Relaxed structures: Fm-3m Pd(100) on Pnma LaInO3(100)

6 cells of Pd(100) on 1 of LaInO3(100), with [011] along [001]; the film is strained by +3.9% and −0.5% in the plane and −2.6% along its normal. The learned potential PET-MAD placed the film on the substrate, for up to three pairs of terminations. DFT then relaxed up to 6 Å on each side of the interface, with the rest of the substrate held and the rest of the film rigid, and the same atoms of each slab alone.

The interface (In14La14O42Pd36), relaxed in r2SCAN+rVV10:
106
Lattice="5.7234 0 0 0 8.2268 0 0 0 44.8" pbc="T T F"
O 3.78 0.142 7.044
O 3.778 3.973 7.042
O 0.653 2.057 7.636
La 3.011 6.172 7.702
In 5.638 0.11 7.984
In 5.637 4.004 7.984
La 2.931 2.059 8.107
O 5.314 6.168 8.077
O 1.694 4.598 9.05
O 1.693 7.744 9.05
O 4.659 0.428 9.837
O 4.656 3.676 9.833
La 0.122 6.171 10.53
O 2.215 2.056 10.569
In 2.838 0.021 10.868
In 2.838 4.093 10.869
O 3.464 6.17 11.039
La 5.637 2.055 11.244
O 1.121 4.61 12.069
O 1.121 7.731 12.069
O 3.982 0.496 12.681
O 3.982 3.617 12.681
La 2.772 6.17 13.542
O 0.654 2.057 13.59
In 0 0 13.86
In 0 4.113 13.86
O 5.069 6.17 14.131
La 2.951 2.057 14.179
O 1.741 4.61 15.04
O 1.741 7.731 15.04
O 4.603 0.496 15.652
O 4.603 3.617 15.652
La 0.089 6.17 16.513
O 2.208 2.057 16.56
In 2.862 0 16.831
In 2.862 4.113 16.831
La 5.634 2.057 17.149
O 3.516 6.17 17.101
O 1.121 4.61 18.01
O 1.121 7.731 18.01
O 3.982 0.496 18.622
O 3.982 3.617 18.622
O 0.654 2.057 19.531
La 2.772 6.17 19.483
In 0 0 19.801
In 0 4.113 19.801
La 2.951 2.057 20.119
O 5.069 6.17 20.071
O 1.741 4.61 20.98
O 1.741 7.731 20.98
O 4.58 0.506 21.555
O 4.589 3.62 21.568
La 0.104 6.16 22.47
O 2.267 2.058 22.598
In 2.871 4.13 22.756
In 2.871 8.209 22.756
O 3.518 6.171 23.012
La 5.639 2.055 23.067
O 1.115 7.739 23.923
O 1.143 4.599 23.974
O 4.087 0.469 24.504
O 4.061 3.688 24.536
O 0.558 2.063 25.4
La 2.796 6.144 25.373
La 2.873 2.058 25.797
In 0.027 8.215 25.816
In 0.015 4.106 25.86
O 5.119 6.162 26.032
O 2.058 8.052 26.504
O 1.97 4.368 26.725
Pd 4.74 5.902 28.229
Pd 4.721 0.419 28.35
Pd 4.735 3.133 28.317
Pd 1.798 0.39 28.427
Pd 1.859 5.878 28.441
Pd 1.813 3.111 28.451
Pd 0.448 1.761 30.307
Pd 3.288 1.769 30.3
Pd 0.386 4.52 30.316
Pd 3.343 4.519 30.275
Pd 0.416 7.227 30.31
Pd 3.313 7.235 30.285
Pd 1.869 0.385 32.186
Pd 4.725 0.389 32.177
Pd 1.866 3.139 32.179
Pd 4.72 3.131 32.193
Pd 1.872 5.87 32.182
Pd 4.719 5.88 32.209
Pd 0.433 1.761 34.063
Pd 3.294 1.761 34.063
Pd 0.433 4.503 34.063
Pd 3.294 4.503 34.063
Pd 0.433 7.245 34.063
Pd 3.294 7.245 34.063
Pd 1.864 0.389 35.941
Pd 4.726 0.389 35.941
Pd 1.864 3.131 35.941
Pd 4.726 3.131 35.941
Pd 1.864 5.873 35.941
Pd 4.726 5.873 35.941
Pd 0.434 1.761 37.808
Pd 3.296 1.761 37.808
Pd 0.434 4.503 37.808
Pd 3.296 4.503 37.808
Pd 0.434 7.245 37.808
Pd 3.296 7.245 37.808

The strained slab of Fm-3m Pd(100) alone (Pd36), relaxed in r2SCAN+rVV10:
36
Lattice="5.7234 0 0 0 8.2268 0 0 0 22.4" pbc="T T F"
Pd 1.869 0.375 6.515
Pd 4.731 0.376 6.516
Pd 1.865 3.117 6.515
Pd 4.728 3.117 6.515
Pd 1.866 5.86 6.516
Pd 4.726 5.859 6.516
Pd 0.434 1.745 8.384
Pd 3.295 1.744 8.384
Pd 0.433 4.487 8.383
Pd 3.295 4.486 8.383
Pd 0.434 7.229 8.384
Pd 3.296 7.228 8.384
Pd 1.864 0.372 10.262
Pd 4.726 0.372 10.261
Pd 1.863 3.115 10.262
Pd 4.725 3.114 10.262
Pd 1.863 5.856 10.261
Pd 4.725 5.856 10.261
Pd 0.433 1.742 12.14
Pd 3.295 1.742 12.14
Pd 0.433 4.485 12.14
Pd 3.295 4.485 12.14
Pd 0.433 7.227 12.14
Pd 3.295 7.227 12.14
Pd 1.864 0.371 14.018
Pd 4.726 0.371 14.018
Pd 1.864 3.113 14.018
Pd 4.726 3.113 14.018
Pd 1.864 5.855 14.018
Pd 4.726 5.855 14.018
Pd 0.434 1.743 15.885
Pd 3.296 1.743 15.885
Pd 0.434 4.485 15.885
Pd 3.296 4.485 15.885
Pd 0.434 7.227 15.885
Pd 3.296 7.227 15.885
